Relaxed structures from a DFT study of Ge on Ni's site at the antiphase boundary on (112) in NiAl (Pm-3m)

They can include metastable forms and reference structures, such as a clean host or a free molecule. Learned potentials proposed many of the starting structures, and made any amorphous part.

A guest at one site (Al84GeNi83), relaxed in r2SCAN:
168
Lattice="8.1003 0 0 0 9.9208 0 -2.0251 -2.4997 24.6949" pbc="T T T"
Al 2.031 0.836 0.51
Al 6.08 0.835 0.511
Ni 2.03 3.318 0.515
Ni 6.08 3.317 0.513
Al 2.03 5.796 0.506
Al 6.081 5.796 0.507
Ni 2.03 8.276 0.51
Ni 6.08 8.275 0.51
Ni 0.005 1.665 1.677
Ni 4.055 1.661 1.68
Al 0.005 4.144 1.675
Al 4.056 4.141 1.677
Ni 0.005 6.627 1.674
Ni 4.055 6.622 1.674
Al 0.005 9.106 1.674
Al 4.056 9.103 1.676
Ni 2.032 0.011 2.846
Ni 6.079 0.01 2.847
Al 2.031 2.49 2.847
Al 6.08 2.489 2.846
Ni 2.032 4.97 2.843
Ni 6.079 4.97 2.843
Al 2.031 7.452 2.839
Al 6.08 7.452 2.839
Al 0.006 0.842 4.008
Al 4.056 0.839 4.019
Ni 0.005 3.317 4.006
Ni 4.055 3.313 4.013
Al 0.005 5.803 3.998
Al 4.056 5.797 4.011
Ni 0.006 8.283 4.007
Ni 4.056 8.273 4.01
Ni 2.025 1.673 5.19
Ni 6.086 1.674 5.191
Al 2.033 4.149 5.18
Al 6.079 4.149 5.18
Ni 2.03 6.633 5.17
Ni 6.081 6.633 5.171
Al 2.036 9.111 5.179
Al 6.076 9.111 5.179
Ni 0.006 0.014 6.321
Ni 0.005 4.996 6.307
Ni 4.055 4.985 6.345
Al 0.006 7.461 6.346
Ni 4.056 0.025 6.354
Al 0.006 2.495 6.362
Al 4.055 2.5 6.36
Al 4.056 7.461 6.355
Al 2.015 0.851 7.514
Al 6.097 0.851 7.515
Ni 2.017 3.337 7.527
Ni 6.095 3.336 7.526
Al 2.033 5.825 7.497
Al 6.077 5.824 7.497
Ni 2.027 8.295 7.512
Ni 6.085 8.295 7.512
Al 0.005 4.176 8.627
Al 0.005 -0.818 8.679
Al 4.056 -0.842 8.692
Ni 4.056 1.629 8.701
Al 4.056 4.13 8.68
Ni 0.005 6.637 8.715
Ni 4.055 6.62 8.728
Ni 0.006 1.692 8.787
Ni 2.008 0.1 9.81
Ni 6.103 0.099 9.81
Al 2.112 2.564 9.822
Al 6 2.564 9.822
Ni 2.028 5.053 9.772
Ni 6.082 5.052 9.772
Al 2.038 7.556 9.848
Al 6.073 7.555 9.848
Al 0.005 0.569 11.017
Al 4.055 0.586 10.96
Al 4.055 5.571 10.97
Al 0.004 5.753 10.961
Ni 4.056 8.029 11.144
Ni 0.006 8.098 11.107
Ni 4.057 3.062 11.185
Ge 0.006 3.209 11.305
Ni 1.988 4.247 12.219
Ni 6.124 4.246 12.22
Ni 2.025 -0.707 12.263
Ni 6.086 -0.707 12.264
Al 2.13 1.718 12.424
Al 5.98 1.718 12.424
Al 2.056 6.731 12.393
Al 6.054 6.731 12.394
Al 4.055 -0.112 13.547
Ni 0.005 2.403 13.528
Al 4.056 4.846 13.524
Ni 0.005 7.394 13.538
Al 0.005 -0.092 13.561
Al 0.005 4.931 13.587
Ni 4.055 7.362 13.594
Ni 4.055 2.416 13.655
Ni 2.031 0.8 14.677
Ni 6.079 0.8 14.677
Al 2.018 3.302 14.688
Al 6.093 3.303 14.687
Ni 2.038 5.77 14.657
Ni 6.072 5.77 14.657
Al 2.027 8.256 14.687
Al 6.083 8.256 14.687
Ni 4.055 -0.874 15.878
Ni 0.005 -0.848 15.877
Al 0.005 1.628 15.866
Al 4.055 1.607 15.891
Ni 0.005 4.108 15.883
Ni 4.055 4.09 15.866
Al 0.005 6.595 15.858
Al 4.055 6.573 15.87
Al 2.03 -0.025 17.032
Al 6.08 -0.025 17.032
Ni 2.026 2.453 17.034
Ni 6.085 2.454 17.034
Al 2.03 4.939 17.021
Al 6.08 4.94 17.021
Ni 2.03 7.416 17.036
Ni 6.08 7.417 17.036
Al 0.004 -1.674 18.201
Al 4.055 -1.681 18.204
Ni 0.005 0.806 18.202
Ni 4.055 0.798 18.207
Al 0.005 3.287 18.204
Al 4.055 3.281 18.201
Ni 0.005 5.769 18.196
Ni 4.055 5.755 18.193
Ni 2.032 -0.843 19.374
Ni 6.078 -0.842 19.375
Al 2.03 1.636 19.369
Al 6.08 1.636 19.369
Ni 2.032 4.119 19.37
Ni 6.079 4.12 19.37
Al 2.031 6.595 19.366
Al 6.079 6.595 19.365
Al 0.005 -0.016 20.537
Al 4.055 -0.017 20.54
Ni 0.006 2.465 20.533
Ni 4.055 2.464 20.535
Al 0.005 4.945 20.534
Al 4.055 4.944 20.535
Ni 0.005 7.422 20.528
Ni 4.055 7.422 20.535
Al 2.03 -1.67 21.705
Al 6.081 -1.67 21.704
Ni 2.03 0.81 21.704
Ni 6.081 0.811 21.703
Al 2.03 3.291 21.703
Al 6.081 3.292 21.702
Ni 2.031 5.773 21.701
Ni 6.079 5.773 21.7
Ni 0.006 -0.842 22.868
Ni 4.055 -0.841 22.871
Al 0.005 1.639 22.871
Al 4.055 1.639 22.871
Ni 0.005 4.119 22.866
Ni 4.056 4.118 22.867
Al 0.005 6.6 22.868
Al 4.055 6.599 22.871
Al 2.03 -0.014 24.039
Al 6.082 -0.012 24.038
Ni 2.031 2.466 24.039
Ni 6.081 2.467 24.036
Al 2.03 4.947 24.035
Al 6.081 4.949 24.034
Ni 2.03 7.427 24.038
Ni 6.081 7.43 24.037

A guest at one site (Al84GeNi83), relaxed in r2SCAN:
168
Lattice="8.1003 0 0 0 9.9208 0 -2.0251 -2.4997 24.6949" pbc="T T T"
Al 2.026 0.826 0.504
Al 6.075 0.824 0.507
Ni 2.025 3.306 0.509
Ni 6.075 3.305 0.507
Al 2.025 5.785 0.505
Al 6.075 5.785 0.503
Ni 2.025 8.266 0.506
Ni 6.075 8.265 0.506
Ni 0.001 1.641 1.673
Ni 4.05 1.641 1.672
Al 0.001 4.122 1.671
Al 4.05 4.122 1.671
Ni 0 6.599 1.67
Ni 4.051 6.599 1.67
Al 0 9.082 1.67
Al 4.051 9.082 1.67
Ni 2.025 -0.02 2.836
Ni 6.076 -0.023 2.841
Al 2.026 2.46 2.834
Al 6.075 2.457 2.838
Ni 2.026 4.947 2.849
Ni 6.076 4.94 2.837
Al 2.026 7.42 2.83
Al 6.076 7.419 2.833
Al 0 0.793 4.007
Al 4.051 0.793 4.007
Ni 0.002 3.27 3.996
Ni 4.049 3.27 3.997
Al -0.002 5.75 4.002
Al 4.053 5.751 4.002
Ni -0.001 8.232 3.996
Ni 4.052 8.231 3.996
Ni 2.025 1.618 5.162
Ni 6.076 1.614 5.174
Al 2.026 4.087 5.174
Al 6.076 4.095 5.16
Ni 2.026 6.568 5.154
Ni 6.076 6.583 5.165
Al 2.026 9.053 5.153
Al 6.076 9.062 5.164
Al 0 2.43 6.341
Al 4.051 2.43 6.341
Ni -0.008 4.898 6.334
Ni 4.06 4.898 6.335
Al 0.003 7.377 6.328
Al 4.049 7.377 6.327
Ni 0.023 -0.051 6.355
Ni 4.029 -0.051 6.355
Ni 2.026 8.189 7.443
Al 2.026 0.773 7.504
Al 6.076 0.79 7.482
Ni 2.026 3.22 7.515
Ni 6.076 3.271 7.49
Al 2.026 5.706 7.484
Al 6.076 5.74 7.496
Ni 6.076 8.209 7.461
Al -0.031 9.004 8.645
Al 4.082 9.004 8.645
Ni -0.036 1.612 8.709
Ni 4.087 1.612 8.708
Al -0.006 4.069 8.684
Al 4.058 4.069 8.684
Ni -0.013 6.555 8.695
Ni 4.065 6.554 8.694
Ni 6.076 -0.036 9.733
Al 2.026 7.252 9.748
Al 2.025 2.505 9.83
Al 6.076 2.53 9.845
Ni 2.026 4.878 9.803
Ni 6.076 4.968 9.798
Al 6.076 7.459 9.826
Ge 2.026 -0.178 10.126
Al -0.176 0.723 11.035
Al 4.227 0.724 11.034
Al 0 5.625 10.984
Al 4.051 5.626 10.984
Ni 0.022 3.133 11.106
Ni 4.028 3.133 11.107
Ni 0.05 8.12 11.068
Ni 4.003 8.122 11.067
Ni 6.074 -0.58 12.277
Ni 2.024 4.379 12.299
Ni 6.074 4.383 12.276
Ni 2.021 -0.595 12.422
Al 2.024 1.892 12.419
Al 2.025 6.84 12.401
Al 6.075 6.845 12.404
Al 6.075 1.94 12.479
Al -0.017 0.023 13.593
Al 4.063 0.021 13.591
Ni 0.005 2.533 13.608
Ni 4.043 2.533 13.609
Al -0.002 4.975 13.559
Al 4.051 4.974 13.559
Ni 0.002 7.497 13.572
Ni 4.048 7.495 13.572
Ni 2.024 0.913 14.682
Ni 6.073 0.912 14.696
Al 2.024 3.405 14.704
Al 6.074 3.412 14.717
Ni 2.025 5.87 14.663
Ni 6.075 5.875 14.662
Al 2.024 8.35 14.728
Al 6.075 8.358 14.697
Ni -0.007 -0.775 15.904
Ni 4.055 -0.775 15.903
Al 0 1.712 15.885
Al 4.048 1.712 15.885
Ni -0.001 4.192 15.892
Ni 4.049 4.191 15.893
Al -0.001 6.671 15.867
Al 4.05 6.671 15.866
Al 2.024 0.05 17.042
Al 6.074 0.052 17.045
Ni 2.024 2.524 17.041
Ni 6.074 2.53 17.05
Al 2.024 5.013 17.032
Al 6.075 5.017 17.032
Ni 2.024 7.484 17.044
Ni 6.075 7.488 17.039
Al -0.001 -1.616 18.215
Al 4.049 -1.616 18.214
Ni -0.001 0.865 18.212
Ni 4.049 0.865 18.21
Al 0 3.347 18.211
Al 4.048 3.347 18.212
Ni -0.001 5.826 18.201
Ni 4.049 5.825 18.199
Ni 2.025 -0.788 19.383
Ni 6.074 -0.788 19.383
Al 2.025 1.687 19.375
Al 6.074 1.688 19.377
Ni 2.024 4.17 19.375
Ni 6.074 4.172 19.374
Al 2.024 6.647 19.373
Al 6.075 6.648 19.371
Al 0 0.023 20.543
Al 4.05 0.024 20.544
Ni 0 2.504 20.538
Ni 4.049 2.505 20.539
Al 0 4.984 20.538
Al 4.049 4.984 20.538
Ni -0.001 7.462 20.541
Ni 4.05 7.463 20.54
Al 2.025 -1.641 21.706
Al 6.074 -1.641 21.706
Ni 2.025 0.84 21.708
Ni 6.075 0.84 21.708
Al 2.025 3.32 21.704
Al 6.075 3.32 21.704
Ni 2.025 5.802 21.706
Ni 6.075 5.8 21.703
Ni 0 -0.83 22.867
Ni 4.051 -0.828 22.871
Al 0 1.653 22.872
Al 4.05 1.654 22.871
Ni 0 4.133 22.866
Ni 4.05 4.134 22.867
Al 0 6.613 22.872
Al 4.05 6.614 22.871
Al 2.024 -0.011 24.037
Al 6.076 -0.011 24.037
Ni 2.024 2.467 24.033
Ni 6.076 2.468 24.034
Al 2.025 4.949 24.036
Al 6.075 4.949 24.035
Ni 2.025 7.431 24.035
Ni 6.076 7.431 24.035

A guest at one site (Al84GeNi83), relaxed in r2SCAN:
168
Lattice="8.1003 0 0 0 9.9208 0 -2.0251 -2.4997 24.6949" pbc="T T T"
Al 2.022 0.844 0.498
Al 6.071 0.845 0.497
Ni 2.021 3.325 0.5
Ni 6.072 3.326 0.499
Al 2.019 5.805 0.497
Al 6.074 5.806 0.495
Ni 2.021 8.283 0.499
Ni 6.071 8.284 0.499
Ni -0.004 1.678 1.663
Ni 4.046 1.678 1.67
Al -0.004 4.162 1.659
Al 4.047 4.16 1.662
Ni -0.004 6.649 1.679
Ni 4.046 6.641 1.664
Al -0.004 9.12 1.664
Al 4.047 9.12 1.664
Ni 2.023 0.036 2.836
Ni 6.069 0.036 2.837
Al 2.021 2.511 2.833
Al 6.071 2.511 2.833
Ni 2.018 4.992 2.832
Ni 6.075 4.992 2.832
Al 2.022 7.471 2.833
Al 6.071 7.47 2.832
Al -0.004 0.862 3.991
Al 4.046 0.87 4.002
Ni -0.004 3.34 3.985
Ni 4.046 3.339 3.992
Al -0.004 5.82 4.008
Al 4.047 5.828 3.99
Ni -0.003 8.3 3.999
Ni 4.047 8.305 3.993
Ni 2.004 1.702 5.189
Ni 6.088 1.701 5.188
Al 2.02 4.182 5.162
Al 6.072 4.182 5.161
Ni 2.031 6.652 5.173
Ni 6.063 6.653 5.174
Al 2.023 9.129 5.159
Al 6.071 9.129 5.159
Ni -0.003 0.012 6.286
Ni 4.047 0.044 6.308
Al -0.004 2.531 6.346
Al 4.046 2.543 6.335
Ni 4.046 5.033 6.313
Al -0.003 7.474 6.349
Ni -0.005 4.994 6.356
Al 4.047 7.504 6.352
Al 2.069 0.892 7.475
Al 6.025 0.893 7.475
Ni 2.068 3.418 7.494
Ni 6.024 3.42 7.494
Al 2.028 5.888 7.497
Al 6.063 5.888 7.498
Ni 2.02 8.361 7.508
Ni 6.075 8.361 7.508
Al 4.047 -0.753 8.703
Ni 4.046 1.747 8.732
Al -0.004 4.219 8.662
Al 4.046 4.241 8.66
Ni 4.046 6.713 8.747
Al -0.003 9.03 8.694
Ni -0.004 6.643 8.765
Ge -0.002 1.658 8.976
Ni 1.987 0.222 9.804
Ni 6.106 0.222 9.805
Ni 6.068 5.149 9.773
Ni 2.023 5.15 9.772
Al 2.157 2.766 9.923
Al 5.936 2.764 9.923
Al 2.041 7.642 9.866
Al 6.052 7.642 9.867
Al 4.046 0.684 10.988
Al -0.005 5.489 11.008
Al 4.045 5.648 10.987
Ni -0.003 2.946 11.09
Ni -0.003 7.922 11.134
Al -0.004 0.41 11.191
Ni 4.046 8.117 11.156
Ni 4.047 3.152 11.283
Ni 1.957 4.257 12.222
Ni 6.136 4.257 12.222
Ni 1.978 -0.717 12.262
Ni 6.115 -0.719 12.262
Al 2.011 1.754 12.384
Al 6.081 1.753 12.384
Al 1.992 6.715 12.371
Al 6.1 6.714 12.371
Al 4.046 -0.153 13.511
Al 4.046 4.799 13.496
Ni 4.046 7.312 13.537
Ni 4.046 2.339 13.599
Ni -0.005 2.408 13.566
Al -0.004 4.865 13.565
Ni -0.004 7.392 13.59
Al -0.004 -0.108 13.662
Ni 2.034 5.739 14.637
Ni 6.059 5.739 14.637
Ni 2.041 0.783 14.656
Ni 6.051 0.783 14.657
Al 2.021 3.276 14.667
Al 6.071 3.276 14.667
Al 2.032 8.228 14.68
Al 6.06 8.228 14.681
Ni 4.046 4.071 15.848
Al 4.046 6.552 15.841
Ni -0.004 -0.907 15.906
Ni 4.046 -0.89 15.859
Al -0.004 1.596 15.862
Al 4.046 1.59 15.872
Ni -0.004 4.067 15.868
Al -0.004 6.549 15.855
Al 2.025 -0.048 17.019
Al 6.068 -0.048 17.021
Ni 2.021 2.43 17.017
Ni 6.071 2.43 17.019
Al 2.023 4.914 17.007
Al 6.068 4.913 17.007
Ni 2.025 7.385 17.021
Ni 6.068 7.385 17.021
Al -0.005 -1.703 18.205
Al 4.046 -1.693 18.189
Ni -0.004 0.778 18.189
Ni 4.046 0.788 18.195
Al -0.004 3.262 18.192
Al 4.046 3.27 18.186
Ni -0.005 5.737 18.183
Ni 4.046 5.75 18.178
Ni 2.024 -0.853 19.366
Ni 6.069 -0.853 19.37
Al 2.02 1.625 19.355
Al 6.072 1.624 19.354
Ni 2.022 4.11 19.358
Ni 6.07 4.109 19.357
Al 2.021 6.583 19.355
Al 6.071 6.583 19.355
Al -0.003 -0.025 20.526
Al 4.045 -0.022 20.527
Ni -0.004 2.454 20.524
Ni 4.046 2.46 20.519
Al -0.004 4.935 20.523
Al 4.046 4.939 20.52
Ni -0.004 7.414 20.528
Ni 4.046 7.419 20.522
Al 2.022 -1.674 21.695
Al 6.071 -1.675 21.695
Ni 2.02 0.807 21.692
Ni 6.072 0.806 21.69
Al 2.021 3.288 21.689
Al 6.071 3.287 21.688
Ni 2.021 5.769 21.69
Ni 6.072 5.768 21.691
Ni 4.048 4.116 22.85
Ni -0.004 -0.844 22.857
Ni 4.047 -0.841 22.855
Al -0.004 1.637 22.86
Al 4.046 1.639 22.858
Ni -0.005 4.114 22.853
Al -0.004 6.596 22.861
Al 4.046 6.598 22.859
Al 2.021 -0.01 24.027
Al 6.072 -0.009 24.024
Ni 2.021 2.471 24.023
Ni 6.072 2.468 24.018
Al 6.071 4.949 24.027
Al 2.022 4.95 24.023
Ni 2.021 7.429 24.027
Ni 6.072 7.43 24.027

A guest at one site (Al84GeNi83), relaxed in r2SCAN:
168
Lattice="8.1003 0 0 0 9.9208 0 -2.0251 -2.4997 24.6949" pbc="T T T"
Al 2.026 0.753 0.502
Al 6.076 0.838 0.51
Ge 2.026 3.326 0.516
Ni 6.076 3.328 0.509
Al 6.077 5.819 0.502
Al 2.026 5.901 0.508
Ni 2.026 8.288 0.512
Ni 6.076 8.289 0.511
Ni 0.002 1.688 1.679
Ni 4.049 1.689 1.678
Al -0.09 4.198 1.737
Al 4.142 4.197 1.737
Ni 0.004 6.635 1.683
Ni 4.048 6.635 1.682
Al -0.006 9.118 1.684
Al 4.058 9.118 1.683
Ni 2.026 0.033 2.85
Ni 6.076 0.03 2.86
Al 6.076 2.504 2.862
Ni 2.026 4.977 2.85
Ni 6.076 5.031 2.91
Al 2.026 7.471 2.865
Al 6.077 7.48 2.855
Al 2.026 2.471 2.966
Al -0.002 0.856 4.034
Al 4.055 0.856 4.034
Ni 0.002 3.338 4.023
Ni 4.05 3.339 4.023
Al 0.014 5.831 4.042
Al 4.039 5.831 4.042
Ni 0.002 8.302 4.016
Ni 4.051 8.302 4.016
Ni 6.077 1.698 5.196
Al 2.026 4.176 5.205
Al 6.077 4.174 5.206
Ni 2.027 6.654 5.21
Ni 6.076 6.657 5.197
Al 2.027 9.13 5.196
Al 6.077 9.136 5.196
Ni 2.027 1.676 5.25
Ni 0.004 0.047 6.374
Ni 4.05 0.046 6.374
Al -0.002 2.519 6.38
Al 4.055 2.518 6.38
Ni 0.004 5.005 6.372
Ni 4.049 5.005 6.372
Al 0 7.482 6.373
Al 4.052 7.482 6.373
Al 6.077 0.875 7.534
Ni 2.027 3.352 7.525
Ni 6.077 3.361 7.522
Al 2.026 5.832 7.539
Al 6.076 5.837 7.533
Ni 2.026 8.31 7.521
Ni 6.077 8.32 7.514
Al 2.026 0.865 7.555
Al 0.002 -0.817 8.712
Al 4.051 -0.818 8.712
Ni -0.001 1.677 8.745
Ni 4.053 1.675 8.746
Al 0.002 4.144 8.712
Al 4.051 4.143 8.713
Ni 0.002 6.638 8.739
Ni 4.051 6.636 8.74
Ni 2.026 0.073 9.833
Ni 6.077 0.076 9.818
Al 6.077 2.589 9.849
Ni 2.026 5.034 9.823
Ni 6.077 5.038 9.816
Al 2.026 7.546 9.849
Al 6.077 7.549 9.844
Al 2.026 2.586 9.851
Al -0.002 0.691 10.996
Al 4.055 0.687 10.996
Al 4.053 5.648 10.993
Al -0.001 5.653 10.992
Ni 0.001 3.159 11.114
Ni 4.052 3.154 11.116
Ni 0.001 8.122 11.112
Ni 4.053 8.116 11.114
Ni 2.027 -0.651 12.27
Ni 6.075 -0.642 12.264
Ni 2.027 4.312 12.266
Ni 6.074 4.319 12.261
Al 2.027 1.818 12.384
Al 6.075 1.826 12.384
Al 2.027 6.779 12.384
Al 6.075 6.785 12.382
Al 0.001 -0.08 13.53
Al 4.051 -0.08 13.533
Al 0.001 4.881 13.525
Al 4.051 4.881 13.53
Ni 0.002 2.431 13.555
Ni 4.05 2.431 13.559
Ni 0.001 7.393 13.555
Ni 4.05 7.393 13.56
Ni 2.025 0.832 14.637
Ni 6.077 0.835 14.636
Ni 2.025 5.791 14.637
Ni 6.077 5.795 14.635
Al 2.026 3.325 14.664
Al 6.076 3.327 14.664
Al 2.025 8.284 14.668
Al 6.076 8.286 14.667
Al 0.001 1.635 15.838
Al 4.051 1.631 15.841
Ni 0.001 4.113 15.849
Al 0.001 6.595 15.84
Al 4.051 6.591 15.843
Ni 4.051 -0.853 15.859
Ni 0.001 -0.848 15.856
Ni 4.05 4.108 15.857
Al 2.026 -0.015 17
Al 6.076 -0.014 17
Ni 2.028 2.459 16.999
Ni 6.074 2.46 16.999
Al 2.026 4.947 17.001
Al 6.076 4.948 17
Ni 2.026 7.418 17.005
Ni 6.076 7.419 17.004
Al 0.001 -1.668 18.175
Al 4.051 -1.673 18.18
Ni 0.001 0.814 18.168
Ni 4.051 0.806 18.171
Al 0.001 3.298 18.161
Al 4.051 3.289 18.18
Ni 0.001 5.778 18.175
Ni 4.051 5.768 18.179
Ni 2.024 -0.834 19.347
Ni 6.078 -0.833 19.346
Al 2.029 1.642 19.338
Al 6.072 1.642 19.337
Ni 2.024 4.125 19.345
Ni 6.078 4.125 19.345
Al 2.027 6.6 19.343
Al 6.076 6.6 19.343
Al 0.001 -0.013 20.502
Al 4.051 -0.011 20.503
Ni 0.001 2.486 20.464
Ni 4.051 2.465 20.515
Al 4.051 4.948 20.513
Al 0.001 4.952 20.513
Ni 0.001 7.428 20.502
Ni 4.052 7.426 20.514
Al 2.015 -1.677 21.67
Al 6.088 -1.677 21.67
Ni 2.023 0.812 21.685
Ni 6.079 0.811 21.684
Al 2.029 3.298 21.679
Al 6.073 3.298 21.679
Ni 2.027 5.769 21.691
Ni 6.076 5.77 21.69
Ni 4.052 -0.877 22.8
Al 4.051 1.648 22.848
Al 0.001 1.678 22.751
Ni 4.051 4.122 22.848
Al 0.001 6.6 22.847
Ni 0.002 -0.83 22.85
Ni 0.001 4.116 22.859
Al 4.051 6.594 22.856
Al 2.113 -0.043 23.974
Al 5.989 -0.043 23.974
Ni 2.027 2.466 24.032
Ni 6.076 2.467 24.032
Al 2.033 4.957 24.026
Al 6.069 4.957 24.026
Ni 2.023 7.438 24.026
Ni 6.079 7.439 24.027

A guest at one site (Al84GeNi83), relaxed in r2SCAN:
168
Lattice="8.1003 0 0 0 9.9208 0 -2.0251 -2.4997 24.6949" pbc="T T T"
Al 2.015 0.835 0.517
Al 6.079 0.835 0.516
Ni 2.023 3.327 0.517
Ni 6.071 3.327 0.517
Ni 2.025 8.274 0.521
Ni 6.069 8.274 0.52
Al 1.934 5.835 0.569
Al 6.161 5.834 0.569
Ni -0.003 1.667 1.693
Ni 4.048 1.67 1.682
Al -0.003 4.142 1.697
Ni 4.047 6.616 1.686
Ni -0.003 6.666 1.741
Al -0.003 9.117 1.689
Al 4.047 9.109 1.699
Al 4.047 4.11 1.798
Ni 2.022 0.022 2.855
Ni 6.073 0.022 2.855
Al 2.02 2.492 2.866
Al 6.075 2.492 2.866
Ni 2.024 4.98 2.861
Ni 6.07 4.981 2.862
Al 2.034 7.467 2.874
Al 6.061 7.467 2.874
Al -0.003 0.844 4.033
Al 4.047 0.839 4.034
Ni -0.002 3.322 4.024
Al -0.003 5.803 4.043
Al 4.047 5.805 4.044
Ni -0.003 8.282 4.025
Ni 4.047 8.28 4.038
Ni 4.048 3.301 4.079
Ni 2.024 1.677 5.206
Ni 6.071 1.677 5.206
Al 2.019 4.156 5.203
Al 6.077 4.156 5.203
Ni 2.024 6.635 5.204
Ni 6.07 6.635 5.204
Al 2.021 9.119 5.196
Al 6.073 9.119 5.197
Ni -0.003 0.028 6.366
Ni 4.047 0.019 6.371
Al -0.003 2.5 6.375
Al 4.047 2.491 6.395
Ni -0.003 4.989 6.375
Ni 4.048 4.982 6.378
Al -0.003 7.462 6.374
Al 4.047 7.458 6.38
Al 2.022 0.853 7.537
Al 6.072 0.853 7.538
Ni 2.02 3.338 7.525
Ni 6.075 3.337 7.525
Al 2.022 5.815 7.537
Al 6.073 5.815 7.538
Ni 2.022 8.299 7.519
Ni 6.073 8.298 7.52
Al -0.003 -0.835 8.709
Al 4.047 -0.838 8.712
Ni -0.003 1.656 8.741
Ni 4.048 1.652 8.747
Al -0.003 4.124 8.713
Al 4.047 4.121 8.716
Ni -0.003 6.617 8.738
Ni 4.048 6.613 8.741
Ni 2.021 0.055 9.823
Ni 6.073 0.055 9.824
Al 2.022 2.566 9.849
Ni 2.022 5.015 9.821
Ni 6.073 5.015 9.823
Al 2.022 7.527 9.844
Al 6.073 7.527 9.846
Al 6.073 2.566 9.85
Al -0.003 0.669 10.995
Al 4.047 0.665 10.997
Al -0.002 5.631 10.993
Al 4.046 5.627 10.994
Ni -0.003 3.137 11.113
Ni 4.047 3.134 11.114
Ni -0.001 8.099 11.11
Ni 4.046 8.094 11.11
Ni 2.023 -0.666 12.267
Ni 6.071 -0.671 12.268
Ni 2.022 4.294 12.264
Ni 6.072 4.291 12.265
Al 2.023 1.801 12.384
Al 6.072 1.797 12.385
Al 2.023 6.763 12.381
Al 6.072 6.759 12.383
Al -0.004 -0.099 13.532
Al 4.047 -0.099 13.534
Al -0.004 4.862 13.528
Al 4.047 4.862 13.529
Ni -0.003 2.413 13.555
Ni 4.047 2.413 13.557
Ni -0.004 7.373 13.554
Ni 4.048 7.374 13.555
Ni 2.021 0.815 14.637
Ni 6.073 0.811 14.64
Ni 2.022 5.776 14.631
Ni 6.072 5.772 14.637
Al 2.022 3.307 14.663
Al 6.072 3.304 14.665
Al 2.022 8.266 14.666
Al 6.072 8.263 14.669
Al -0.003 1.614 15.84
Al 4.047 1.613 15.841
Al -0.003 6.576 15.84
Al 4.048 6.575 15.841
Ni -0.003 -0.87 15.858
Ni 4.047 -0.871 15.859
Ni -0.005 4.091 15.853
Ni 4.049 4.09 15.853
Al 2.022 -0.03 16.998
Al 6.072 -0.034 17.004
Ni 2.022 2.446 17
Ni 6.072 2.439 17.003
Al 2.022 4.937 16.983
Al 6.072 4.928 17.003
Ni 2.022 7.41 17.007
Ni 6.072 7.4 17.012
Al -0.004 -1.691 18.181
Al 4.048 -1.691 18.182
Ni -0.001 0.793 18.174
Ni 4.045 0.793 18.174
Al -0.007 3.272 18.175
Al 4.051 3.272 18.175
Ni -0.001 5.751 18.172
Ni 4.045 5.751 18.172
Ni 2.022 -0.852 19.34
Al 2.022 1.623 19.334
Al 6.072 1.625 19.335
Ni 2.022 4.127 19.299
Al 2.022 6.589 19.345
Al 6.072 6.584 19.345
Ni 6.072 -0.854 19.353
Ni 6.072 4.106 19.354
Al 0.009 -0.039 20.504
Al 4.035 -0.039 20.504
Ni -0.001 2.447 20.516
Ni 4.045 2.448 20.516
Al -0.006 4.936 20.512
Al 4.049 4.936 20.513
Ni -0.003 7.406 20.523
Ni 4.047 7.406 20.523
Ni 6.072 0.762 21.637
Al 2.022 3.318 21.58
Al 2.022 -1.682 21.679
Al 6.072 -1.689 21.689
Ni 2.022 0.812 21.692
Al 6.072 3.286 21.681
Ni 2.022 5.758 21.696
Ni 6.072 5.761 21.685
Al -0.092 1.594 22.809
Al 4.136 1.593 22.809
Ni 0 -0.846 22.858
Ni 4.044 -0.846 22.857
Ni -0.002 4.101 22.861
Ni 4.046 4.101 22.861
Al -0.01 6.593 22.862
Al 4.054 6.593 22.861
Al 2.022 -0.11 24.033
Al 6.072 -0.026 24.041
Ge 2.022 2.464 24.036
Ni 6.072 2.464 24.037
Al 2.022 5.038 24.04
Al 6.072 4.955 24.032
Ni 2.022 7.425 24.037
Ni 6.072 7.425 24.037
